Relaxed structures from a DFT study of interstitial H in amorphous In-Zn oxide (In:Zn = 5:1)

They can include metastable forms and reference structures, such as a clean host or a free molecule. Learned potentials proposed many of the starting structures, and made any amorphous part.

A periodic cell (HIn60O102Zn12, charge -1), relaxed in r2SCAN:
175
Lattice="13.3101 0 0 0 13.3101 0 0 0 13.3101" pbc="T T T"
O 1.948 4.66 0.046
In 2.668 8.746 0.225
O 12.044 12.649 0.156
In 12.679 10.49 0.286
O 6.61 0.339 0.472
In 5.636 2.242 0.537
In 9.879 2.464 0.534
O 2.958 12.638 0.526
In 7.948 5.088 0.762
Zn 11.163 6.612 0.802
O 0.285 1.856 0.935
O 3.53 2.254 0.898
In 5.805 8.575 0.878
O 7.986 8.749 0.853
In 0.023 3.888 1.131
O 9.577 12.121 1.078
In 3.62 5.551 1.152
O 7.691 3.081 1.323
O 1.133 9.974 1.327
In 2.045 0.935 1.486
O 4.052 9.544 1.627
In 9.42 10.171 1.733
O 11.273 3.475 1.934
O 9.492 6.025 1.851
In 7.953 13.085 1.906
O 6.659 6.168 1.973
O 2.548 7.279 2.005
In 2.978 11.275 2.083
In 11.33 12.824 2.108
O 9.853 1.131 2.203
O 11.833 10.771 2.317
O 12.033 6.742 2.583
O 7.629 11.146 2.625
O 5.45 1.93 2.735
In 8.097 7.578 2.744
O 1.265 12.478 2.704
O 0.937 4.713 2.827
O 4.191 4.905 3.017
O 6.066 8.576 3.036
In 0.812 6.811 3.066
O 9.736 8.76 3.167
In 10.739 5.004 3.288
In 7.496 2.737 3.378
In 0.331 10.434 3.385
O 2.038 1.892 3.472
O 4.48 11.906 3.496
In 3.876 2.991 3.63
In 3.786 8.339 3.636
O 12.143 0.418 3.802
O 7.531 0.692 3.779
In 10.888 2.112 3.838
In 6.013 5.636 3.881
O 2.374 10.031 3.87
In 6.249 10.519 4.003
In 5.391 0.319 4.147
O 9.281 3.523 4.183
In 11.281 8.014 4.314
O 13.293 8.513 4.271
In 0.825 0.115 4.498
In 0.81 3.439 4.472
O 12.09 3.759 4.609
O 6.29 3.773 4.693
O 7.681 6.769 4.664
O 2.184 6.894 4.722
O 4.844 6.903 5.033
O 9.674 11.742 4.975
O 10.732 6.073 5.068
O 13.135 11.543 5.225
O 4.69 9.623 5.258
O 4.565 1.767 5.441
O 2.679 3.777 5.448
In 3.325 11.185 5.44
O 6.348 12.281 5.452
O 10.119 1.114 5.559
O 2.51 13.049 5.623
In 8.3 13.255 5.655
Zn 6.291 7.997 5.786
In 11.369 12.617 5.805
O 0.546 1.816 5.894
O 7.222 9.718 5.858
O 10.081 8.469 5.992
In 3.493 5.623 6.073
Zn 9.267 2.954 6.197
In 1.487 8.157 6.173
In 8.979 6.522 6.31
In 2.638 1.703 6.383
Zn 11.781 4.944 6.364
In 9.19 10.306 6.398
In 5.943 2.894 6.648
O 7.714 1.758 6.683
O 1.939 10.125 6.728
Zn 13.218 10.443 6.978
O 8.214 4.608 7.125
O 12.961 8.279 7.125
O 10.917 3.352 7.226
O 5.055 4.678 7.212
In 6.216 11.024 7.222
Zn 12.389 1.946 7.387
O 2.788 6.981 7.437
O 7.207 7.282 7.431
O 11.278 10.745 7.398
O 4.306 11.802 7.54
O 8.175 11.976 7.469
O 11.958 0.089 7.632
O 13.273 5.152 7.573
O 10.51 6.404 7.864
In 10.958 8.561 7.966
O 3.151 1.452 8.287
O 9.065 9.441 8.43
In 6.539 5.534 8.466
Zn 7.756 1.359 8.637
O 5.822 1.747 8.634
In 2.509 10.873 8.619
In 9.743 4.555 8.664
In 13.302 6.848 8.75
In 4.562 0.05 8.983
O 0.218 2.217 8.987
O 0.397 10.869 8.967
Zn 13.004 3.995 9.169
In 7.374 8.391 9.244
In 11.961 12.043 9.213
In 3.502 7.542 9.339
O 3.937 9.578 9.323
O 6.626 10.367 9.263
O 1.469 8.095 9.482
In 8.595 11.353 9.542
O 8.68 2.833 9.633
O 8.347 5.651 9.85
O 5.651 7.174 9.761
O 11.984 8.32 9.806
O 8.538 0.157 9.891
In 1.856 1.421 9.903
O 2.742 12.552 9.904
O 11.153 3.77 10.003
O 5.839 4.445 10.14
Zn 5.024 2.712 10.201
O 10.577 10.971 10.433
O 13.211 5.483 10.468
In 10.222 1.794 10.634
O 5.526 12.596 10.69
O 11.572 0.201 10.771
O 3.265 2.625 10.843
O 3.196 6.072 10.808
In 0.487 9.318 10.771
In 5 10.522 10.894
O 8.614 8.562 11
In 7.631 3.909 11.141
In 10.697 8.854 11.396
Zn 8.653 6.686 11.504
In 5.122 5.93 11.63
In 7.222 0.192 11.731
O 6.406 2.22 11.75
O 1.352 0.709 11.782
In 11.354 4.82 11.763
In 1.353 5.996 11.849
O 0.34 11.094 11.814
O 8.214 11.541 11.756
O 3.169 10.241 11.998
In 2.203 12.088 11.967
O 10.473 6.8 12.243
O 7.14 5.82 12.32
H 12.436 8.898 12.308
O 6.004 9.436 12.297
In 10.212 12.194 12.266
O 9.289 0.946 12.413
In 12.786 0.999 12.436
O 11.517 2.639 12.398
O 1.2 7.958 12.36
Zn 7.873 9.755 12.411
Zn 3.136 3.249 12.593
O 9.277 4.119 12.567
O 4.838 4.328 13.15
O 10.537 10.052 13.142
O 12.593 5.44 13.301
O 4.401 7.201 13.3

A periodic cell (HIn60O102Zn12, charge -1), relaxed in HSE06:
175
Lattice="13.3101 0 0 0 13.3101 0 0 0 13.3101" pbc="T T T"
O 12.564 5.408 0.008
O 4.416 7.222 0.017
O 1.958 4.701 0.051
O 12.029 12.663 0.147
In 2.655 8.768 0.243
In 12.678 10.507 0.29
O 6.631 0.341 0.471
In 5.644 2.23 0.537
In 9.885 2.452 0.533
O 2.913 12.639 0.526
O 3.561 2.212 0.83
In 7.957 5.074 0.769
Zn 11.154 6.589 0.812
O 7.971 8.763 0.849
O 0.337 1.894 0.878
In 5.789 8.631 0.878
In 0.036 3.901 1.148
O 9.574 12.106 1.083
In 3.628 5.575 1.156
O 7.677 3.079 1.333
O 1.119 9.983 1.331
In 2.063 0.957 1.488
O 4.032 9.562 1.641
In 9.402 10.162 1.716
O 11.281 3.452 1.944
O 9.495 6.002 1.858
In 7.955 13.073 1.905
O 6.69 6.14 1.998
O 2.55 7.288 2.045
In 2.968 11.296 2.088
In 11.322 12.82 2.099
O 9.857 1.121 2.19
O 11.849 10.792 2.311
O 12.039 6.71 2.601
O 7.629 11.148 2.636
O 5.434 1.923 2.742
In 8.086 7.573 2.733
O 1.277 12.504 2.709
O 0.926 4.722 2.844
O 4.203 4.896 3.002
O 6.069 8.586 3.017
In 0.812 6.816 3.102
O 9.74 8.738 3.122
In 10.75 4.984 3.29
In 7.496 2.73 3.375
In 0.324 10.428 3.386
O 2.068 1.923 3.454
O 4.488 11.914 3.488
In 3.772 8.356 3.633
In 3.9 3.004 3.657
O 12.144 0.416 3.782
O 7.529 0.691 3.768
In 10.892 2.099 3.832
In 6.013 5.635 3.882
O 2.36 10.051 3.864
In 6.24 10.524 3.998
In 5.392 0.319 4.142
O 9.287 3.498 4.173
O 13.257 8.518 4.248
In 11.262 7.995 4.294
In 0.819 0.105 4.497
In 0.827 3.432 4.467
O 12.106 3.74 4.609
O 6.296 3.772 4.68
O 7.674 6.783 4.665
O 2.158 6.904 4.769
O 4.834 6.899 5.012
O 9.666 11.738 5.003
O 10.718 6.062 5.06
O 4.673 9.626 5.217
O 13.131 11.552 5.222
O 4.576 1.769 5.444
In 3.314 11.177 5.43
O 6.352 12.29 5.442
O 10.121 1.096 5.545
O 2.688 3.785 5.46
O 2.521 13.044 5.594
In 8.298 13.258 5.647
Zn 6.296 7.99 5.777
In 11.363 12.601 5.806
O 0.576 1.804 5.873
O 7.196 9.731 5.866
O 10.074 8.472 5.974
In 3.51 5.627 6.083
Zn 9.277 2.944 6.194
In 1.511 8.139 6.248
In 8.973 6.516 6.307
In 2.652 1.684 6.37
Zn 11.777 4.934 6.363
In 9.172 10.298 6.4
In 5.955 2.897 6.64
O 7.714 1.758 6.683
O 1.951 10.121 6.739
Zn 13.216 10.436 6.98
O 8.224 4.612 7.13
O 12.972 8.282 7.138
O 10.919 3.346 7.234
O 5.085 4.679 7.204
In 6.229 11.053 7.222
Zn 12.406 1.926 7.391
O 7.209 7.278 7.436
O 11.277 10.736 7.395
O 2.854 6.991 7.454
O 4.32 11.796 7.548
O 8.173 11.979 7.465
O 11.964 0.069 7.622
O 13.251 5.184 7.593
O 10.486 6.413 7.859
In 10.946 8.565 7.944
O 3.129 1.406 8.273
O 9.058 9.448 8.418
In 6.546 5.54 8.48
Zn 7.741 1.371 8.649
O 5.801 1.745 8.629
In 2.508 10.886 8.621
In 9.745 4.553 8.662
In 13.254 6.851 8.783
In 4.558 0.043 8.988
O 0.24 2.242 8.969
O 0.398 10.872 8.975
Zn 12.999 4.009 9.177
In 7.366 8.408 9.228
In 11.954 12.036 9.207
O 6.621 10.372 9.254
In 3.505 7.552 9.363
O 3.898 9.585 9.37
O 1.45 8.058 9.504
In 8.584 11.36 9.541
O 8.695 2.821 9.649
O 5.666 7.184 9.765
O 11.954 8.323 9.788
O 8.498 0.146 9.897
In 1.859 1.438 9.892
O 8.349 5.62 9.852
O 2.762 12.535 9.911
O 11.146 3.792 10.013
Zn 5.022 2.729 10.204
O 5.851 4.456 10.151
O 10.563 10.983 10.423
O 13.225 5.484 10.495
In 10.222 1.798 10.655
O 5.527 12.597 10.688
O 11.559 0.205 10.754
O 3.251 2.644 10.828
O 3.229 6.094 10.826
In 0.473 9.3 10.775
In 4.981 10.542 10.908
O 8.618 8.552 10.981
In 7.635 3.9 11.144
In 10.693 8.851 11.394
Zn 8.659 6.675 11.488
In 7.221 0.187 11.731
O 1.31 0.674 11.718
In 5.143 5.939 11.651
O 6.412 2.221 11.757
In 11.352 4.815 11.773
In 1.385 6.012 11.836
O 0.352 11.06 11.828
O 8.221 11.54 11.755
O 3.186 10.266 12.043
In 2.192 12.085 11.965
O 10.474 6.791 12.235
O 7.157 5.802 12.329
H 12.433 8.875 12.273
O 5.994 9.472 12.304
In 10.206 12.193 12.261
O 9.291 0.935 12.413
In 12.783 0.999 12.428
O 11.502 2.617 12.387
O 1.224 7.959 12.365
Zn 7.866 9.744 12.384
Zn 3.146 3.28 12.586
O 9.273 4.096 12.579
O 10.558 10.053 13.137
O 4.83 4.354 13.152

A periodic cell (HIn60O102Zn12, charge -1), relaxed in r2SCAN:
175
Lattice="13.3101 0 0 0 13.3101 0 0 0 13.3101" pbc="T T T"
O 1.925 4.798 0.012
O 12.501 5.526 0.066
O 4.39 7.314 0.099
O 11.129 9.217 0.133
O 12.104 12.605 0.109
In 2.614 8.715 0.281
In 12.809 10.477 0.359
H 6.367 10.726 0.449
O 6.677 0.371 0.485
In 5.646 2.277 0.519
In 9.849 2.479 0.53
O 2.917 12.688 0.525
In 5.797 8.969 0.736
O 3.539 2.311 0.841
In 8.009 5.122 0.757
Zn 11.174 6.906 0.776
O 8.146 8.726 0.796
O 0.301 1.912 0.898
O 9.675 11.902 0.879
In 0.01 3.95 1.093
In 3.628 5.604 1.192
O 7.74 3.092 1.297
O 1.189 9.98 1.417
In 2.059 1.006 1.465
O 3.986 9.583 1.654
In 9.616 10.02 1.735
O 9.547 6.099 1.812
In 8.057 12.975 1.826
O 11.236 3.443 1.944
O 9.88 1.005 2.111
O 6.716 6.061 2.055
In 2.976 11.331 2.08
In 11.376 12.786 2.064
O 2.552 7.296 2.166
O 11.857 10.77 2.364
O 5.458 1.953 2.7
O 12.051 6.755 2.673
In 8.049 7.594 2.71
O 1.247 12.463 2.718
O 0.98 4.66 2.781
O 7.919 11.137 2.75
O 6.11 8.674 2.923
O 4.173 4.898 3.051
In 0.808 6.742 3.169
In 7.499 2.74 3.341
In 10.741 5.051 3.26
O 9.732 8.697 3.281
O 2.057 1.869 3.47
In 3.93 8.46 3.535
In 0.363 10.429 3.465
O 4.517 11.904 3.477
In 3.893 2.977 3.643
O 7.577 0.683 3.703
O 12.155 0.428 3.766
In 10.899 2.124 3.764
In 5.995 5.626 3.935
O 2.418 10.014 3.903
In 6.389 10.551 3.982
In 5.453 0.317 4.071
O 9.293 3.531 4.133
In 11.309 7.985 4.405
O 0.01 8.536 4.372
In 0.836 0.145 4.484
In 0.854 3.485 4.489
O 12.116 3.777 4.566
O 6.302 3.744 4.696
O 7.611 6.838 4.693
O 4.728 6.962 4.946
O 1.733 6.439 5.026
O 9.728 11.77 5.032
O 10.713 6.042 5.143
O 4.804 9.677 5.257
O 13.126 11.564 5.26
O 4.586 1.694 5.42
In 3.356 11.172 5.422
O 6.398 12.304 5.413
O 10.136 1.165 5.509
O 2.736 3.692 5.475
In 8.328 13.293 5.62
O 2.462 12.998 5.676
Zn 6.241 8.031 5.8
O 7.292 9.726 5.835
In 11.398 12.703 5.789
O 0.551 1.829 5.892
In 3.449 5.605 6.056
O 10.108 8.468 6.101
Zn 9.279 3.012 6.16
In 1.432 8.072 6.247
Zn 11.852 4.841 6.311
In 8.969 6.603 6.316
In 2.654 1.659 6.384
In 9.216 10.337 6.427
In 5.913 2.858 6.633
O 7.735 1.797 6.669
O 1.942 10.088 6.707
Zn 13.216 10.436 6.965
O 5.085 4.692 7.149
O 8.318 4.706 7.097
O 10.912 3.347 7.239
O 12.937 8.326 7.246
In 6.239 11.034 7.152
Zn 12.403 1.958 7.4
O 2.979 7.116 7.366
O 7.209 7.341 7.445
O 11.284 10.762 7.502
O 4.33 11.816 7.532
O 8.172 12.017 7.468
O 13.278 5.048 7.6
O 11.947 0.103 7.652
O 10.718 6.498 8.121
In 10.939 8.67 8.094
O 3.174 1.435 8.294
In 6.52 5.565 8.45
O 9.018 9.506 8.488
In 2.524 10.995 8.514
Zn 7.776 1.385 8.619
O 5.831 1.765 8.639
In 9.773 4.61 8.674
In 12.965 6.726 8.778
In 4.607 0.053 9.005
O 0.214 2.158 9.025
O 0.428 10.883 8.969
Zn 13.011 3.931 9.233
O 6.524 10.388 9.19
In 11.956 12.042 9.229
In 3.448 7.507 9.331
In 7.286 8.426 9.32
O 3.632 9.579 9.494
In 8.534 11.37 9.544
O 8.65 2.878 9.612
O 1.338 7.687 9.602
O 5.587 7.163 9.677
O 8.312 5.691 9.813
O 8.535 0.177 9.894
In 1.883 1.405 9.916
O 2.774 12.557 9.92
O 11.131 3.76 10.021
O 12.013 8.447 9.963
O 5.808 4.496 10.145
Zn 4.997 2.769 10.194
O 13.13 5.41 10.546
In 10.207 1.865 10.618
In 0.609 9.305 10.596
O 10.615 10.956 10.573
O 5.527 12.561 10.712
O 11.542 0.235 10.757
O 3.244 2.65 10.859
O 3.226 6.156 10.92
In 4.965 10.472 10.884
O 8.605 8.627 11.017
In 7.594 3.948 11.126
In 10.635 8.849 11.443
Zn 8.621 6.731 11.47
In 7.189 0.204 11.73
O 1.308 0.621 11.742
O 6.378 2.234 11.743
In 5.159 6.1 11.692
O 8.211 11.548 11.712
In 11.327 4.84 11.805
In 1.31 6.142 11.783
O 6.034 8.999 11.845
O 0.348 10.937 11.815
In 2.204 12.047 11.972
O 10.446 6.781 12.137
O 3.27 10.282 12.191
In 10.213 12.352 12.166
O 7.155 5.833 12.322
O 9.268 0.986 12.39
In 12.79 1.032 12.437
O 11.508 2.648 12.413
O 1.004 8.093 12.423
Zn 7.728 9.813 12.422
O 9.262 4.113 12.531
Zn 3.146 3.403 12.573
O 4.84 4.419 13.158

A periodic cell (HIn60O102Zn12, charge -1), relaxed in HSE06:
175
Lattice="13.3101 0 0 0 13.3101 0 0 0 13.3101" pbc="T T T"
O 1.938 4.816 0.017
O 11.04 9.507 0.006
O 12.486 5.447 0.077
O 4.374 7.343 0.097
O 12.084 12.645 0.116
In 2.598 8.733 0.273
In 12.803 10.551 0.354
O 6.694 0.369 0.482
In 5.658 2.247 0.523
In 9.856 2.468 0.537
H 6.25 10.819 0.544
O 2.876 12.672 0.524
In 5.767 9.072 0.749
O 0.359 1.931 0.847
O 3.575 2.259 0.77
In 7.977 5.096 0.767
Zn 11.136 6.704 0.827
O 8.126 8.767 0.796
O 9.655 11.947 0.906
In 0.033 3.935 1.124
In 3.633 5.638 1.184
O 7.719 3.085 1.315
O 1.156 9.986 1.404
In 2.087 1.013 1.46
O 3.933 9.579 1.671
In 9.597 10.048 1.707
O 9.516 6.029 1.848
In 8.036 12.973 1.844
O 11.246 3.417 1.967
O 9.866 1.02 2.128
O 6.719 6.071 2.055
In 2.959 11.338 2.091
In 11.349 12.799 2.067
O 2.535 7.291 2.184
O 11.856 10.8 2.362
O 5.439 1.937 2.712
O 12.04 6.692 2.686
In 8.024 7.614 2.684
O 1.255 12.479 2.716
O 0.96 4.665 2.813
O 7.911 11.146 2.777
O 6.093 8.689 2.914
O 4.188 4.886 3.017
In 0.802 6.744 3.199
O 9.742 8.673 3.203
In 10.734 5.004 3.297
O 2.086 1.89 3.446
In 7.496 2.727 3.351
In 3.903 8.46 3.532
In 0.343 10.416 3.455
O 4.52 11.907 3.469
O 7.56 0.683 3.715
In 3.912 2.992 3.662
O 12.154 0.422 3.761
In 10.897 2.102 3.781
In 5.991 5.631 3.917
O 2.388 10.025 3.903
In 6.366 10.556 3.981
In 5.437 0.314 4.084
O 9.292 3.498 4.147
O 13.269 8.526 4.335
In 11.276 7.965 4.372
In 0.835 0.123 4.48
In 0.862 3.452 4.482
O 12.127 3.747 4.589
O 6.303 3.754 4.68
O 7.604 6.851 4.672
O 4.726 6.947 4.932
O 1.769 6.498 5.037
O 10.702 6.032 5.148
O 9.716 11.759 5.064
O 4.774 9.666 5.215
O 13.131 11.567 5.253
O 4.597 1.71 5.426
In 3.342 11.156 5.416
O 6.391 12.31 5.417
O 10.136 1.136 5.514
O 2.737 3.702 5.475
O 2.497 13 5.624
In 8.323 13.288 5.624
Zn 6.235 8.03 5.782
In 11.393 12.674 5.793
O 0.585 1.803 5.872
O 7.256 9.741 5.853
In 3.464 5.606 6.063
O 10.086 8.456 6.077
Zn 9.295 2.992 6.178
Zn 11.858 4.838 6.326
In 8.949 6.594 6.289
In 1.456 8.062 6.309
In 2.67 1.643 6.371
In 9.194 10.322 6.431
In 5.926 2.865 6.627
O 7.732 1.798 6.677
O 1.957 10.08 6.725
Zn 13.226 10.436 6.97
O 5.116 4.693 7.15
O 8.346 4.718 7.107
O 12.948 8.327 7.246
In 6.247 11.065 7.168
O 10.926 3.341 7.255
Zn 12.423 1.933 7.409
O 3.008 7.095 7.389
O 7.211 7.326 7.439
O 11.292 10.747 7.487
O 4.338 11.81 7.543
O 8.172 12.017 7.468
O 11.965 0.079 7.638
O 13.282 5.084 7.612
In 10.943 8.665 8.064
O 10.746 6.509 8.154
O 3.153 1.39 8.278
In 6.532 5.569 8.469
O 9.03 9.506 8.471
In 2.536 10.98 8.533
Zn 7.757 1.397 8.641
O 5.808 1.76 8.635
In 9.791 4.614 8.676
In 12.964 6.744 8.799
In 4.601 0.046 9.01
O 0.238 2.188 9.012
O 0.436 10.893 8.974
Zn 13.021 3.955 9.228
O 6.549 10.387 9.189
In 11.955 12.039 9.22
In 3.47 7.522 9.341
In 7.3 8.435 9.284
O 3.672 9.581 9.488
In 8.538 11.376 9.544
O 8.678 2.862 9.632
O 1.349 7.728 9.572
O 5.619 7.174 9.691
O 8.335 5.655 9.823
O 8.481 0.16 9.908
In 1.889 1.42 9.906
O 2.791 12.541 9.921
O 11.139 3.775 10.032
O 12.008 8.469 9.957
Zn 5.001 2.783 10.198
O 5.833 4.5 10.151
O 10.585 10.994 10.521
In 10.216 1.866 10.647
O 13.153 5.429 10.56
In 0.598 9.303 10.604
O 11.533 0.237 10.748
O 5.527 12.557 10.709
O 3.235 2.671 10.837
O 3.255 6.17 10.905
In 4.972 10.483 10.894
O 8.618 8.577 10.974
In 7.606 3.933 11.129
In 10.63 8.858 11.419
Zn 8.654 6.697 11.473
In 7.192 0.188 11.734
O 1.279 0.595 11.686
In 5.174 6.112 11.713
O 8.22 11.527 11.725
O 6.389 2.233 11.754
In 11.339 4.83 11.801
In 1.357 6.133 11.771
O 0.369 10.931 11.815
O 6.033 9.045 11.883
In 2.208 12.048 11.96
O 10.477 6.796 12.188
O 3.269 10.287 12.181
In 10.207 12.331 12.175
O 7.171 5.818 12.325
O 9.276 0.975 12.393
In 12.794 1.033 12.424
O 11.498 2.628 12.411
O 1.031 8.069 12.4
Zn 7.767 9.764 12.381
Zn 3.166 3.418 12.567
O 9.263 4.103 12.552
O 4.833 4.453 13.157

A periodic cell (HIn60O102Zn12, charge -1), relaxed in r2SCAN:
175
Lattice="13.3101 0 0 0 13.3101 0 0 0 13.3101" pbc="T T T"
O 1.924 4.691 0.004
O 4.338 7.164 0.013
O 12.108 12.632 0.117
In 2.614 8.662 0.174
In 12.69 10.401 0.298
O 2.868 12.656 0.446
O 6.586 0.356 0.535
In 9.844 2.427 0.547
In 5.651 2.292 0.564
O 0.254 1.936 0.806
In 8.014 5.144 0.782
In 5.82 8.53 0.84
O 8.012 8.78 0.827
Zn 11.32 6.793 0.866
O 3.476 2.271 1.067
O 9.62 12.101 1.069
In 0.055 3.972 1.154
In 3.51 5.551 1.177
O 7.726 3.122 1.348
O 1.219 9.985 1.25
In 1.929 0.899 1.445
O 4.059 9.511 1.55
In 9.463 10.164 1.734
O 11.264 3.452 1.904
O 9.532 6.076 1.883
O 6.672 6.235 1.938
In 8.013 13.096 1.906
In 2.99 11.27 1.978
In 11.389 12.812 2.071
O 9.876 1.101 2.201
O 2.535 7.275 2.179
O 11.85 10.758 2.277
O 7.702 11.17 2.644
O 5.506 1.975 2.736
O 12.088 6.601 2.73
O 1.242 12.457 2.686
O 1.067 4.673 2.832
In 8.121 7.612 2.762
O 4.217 4.846 2.971
O 6.109 8.641 2.993
O 9.805 8.743 3.156
In 10.739 5.007 3.304
In 0.836 6.766 3.323
In 7.526 2.771 3.398
In 3.768 2.916 3.422
In 0.351 10.418 3.353
O 4.495 11.913 3.423
O 1.938 1.823 3.458
In 3.87 8.449 3.524
O 12.155 0.423 3.785
O 7.57 0.723 3.777
In 10.903 2.103 3.831
In 6.004 5.634 3.827
O 2.41 10.055 3.77
In 6.278 10.561 3.975
In 5.426 0.313 4.077
O 9.331 3.526 4.198
O 13.271 8.562 4.208
In 11.318 7.982 4.393
In 0.825 0.112 4.498
In 0.857 3.451 4.521
O 12.131 3.743 4.589
O 6.397 3.835 4.729
O 7.64 6.8 4.668
O 4.739 6.923 4.863
O 9.7 11.825 4.978
O 10.75 6.03 5.173
O 1.75 6.529 5.202
O 4.717 9.648 5.215
O 13.126 11.548 5.199
O 4.593 1.704 5.397
O 2.774 3.679 5.397
In 3.273 11.122 5.381
O 6.377 12.308 5.417
O 10.159 1.169 5.606
In 8.321 0.017 5.665
O 2.472 12.977 5.668
Zn 6.202 7.995 5.758
O 7.197 9.724 5.831
In 11.4 12.672 5.853
O 0.583 1.826 5.954
In 3.518 5.569 6.008
O 10.043 8.512 5.991
Zn 9.322 3.039 6.241
Zn 11.925 4.817 6.312
In 8.99 6.596 6.318
In 9.143 10.354 6.308
In 2.693 1.653 6.364
In 5.912 2.867 6.59
O 7.745 1.836 6.701
O 1.952 9.993 6.704
In 1.504 7.874 6.798
Zn 13.223 10.338 6.813
O 12.786 8.309 7.096
O 5.098 4.659 7.181
O 8.371 4.695 7.16
In 6.214 11.063 7.174
O 10.975 3.388 7.334
O 3.367 7.103 7.376
O 7.168 7.298 7.404
O 11.277 10.824 7.358
Zn 12.468 2.009 7.527
O 8.15 12.035 7.462
O 0.06 5.143 7.591
O 4.313 11.818 7.556
O 12.046 0.127 7.684
O 10.531 6.649 8.011
In 10.892 8.793 8.029
O 3.141 1.452 8.306
O 8.959 9.534 8.358
In 6.551 5.537 8.453
In 2.512 10.963 8.491
Zn 7.766 1.455 8.629
O 5.826 1.751 8.649
In 9.886 4.679 8.712
In 12.647 6.671 8.779
O 0.413 10.776 8.895
In 4.565 0.056 9.028
O 1.304 7.701 9.121
O 0.19 2.338 9.175
In 7.319 8.438 9.204
O 6.511 10.388 9.231
In 11.985 11.979 9.186
Zn 0.184 4.191 9.439
In 3.545 7.476 9.371
O 3.636 9.546 9.498
In 8.543 11.375 9.525
O 8.93 2.901 9.662
O 8.331 5.6 9.849
O 5.7 7.17 9.801
O 8.449 0.21 9.901
In 1.853 1.389 9.929
O 11.617 4.932 9.934
O 11.971 8.376 9.948
O 2.717 12.526 9.898
O 5.849 4.411 10.122
Zn 5.011 2.701 10.237
O 10.516 10.974 10.33
In 0.659 9.167 10.474
In 10.069 1.516 10.658
O 5.482 12.573 10.739
O 11.559 0.104 10.772
O 3.286 5.992 10.766
O 8.607 8.596 10.931
In 4.926 10.499 10.911
O 3.302 2.466 10.972
In 7.641 3.892 11.116
Zn 8.498 6.74 11.437
In 1.313 5.707 11.476
In 10.694 8.687 11.557
O 1.232 0.568 11.715
In 5.129 5.875 11.674
O 0.262 10.777 11.724
O 8.18 11.543 11.723
In 7.152 0.145 11.8
O 6.443 2.208 11.759
In 11.118 4.798 11.916
In 2.058 11.971 11.936
O 11.353 2.615 12.126
O 1.271 7.782 12.09
O 3.167 10.236 12.104
O 5.995 9.367 12.243
In 10.232 12.102 12.246
O 7.113 5.771 12.338
O 10.243 6.736 12.305
In 12.716 1.045 12.376
Zn 7.86 9.752 12.377
O 9.243 0.842 12.498
O 9.208 4.058 12.597
Zn 3.099 3.219 12.679
H 13.174 7.908 12.893
O 10.518 10.108 13.044
O 4.804 4.275 13.187
O 12.314 8.291 13.231
O 12.51 5.405 13.278
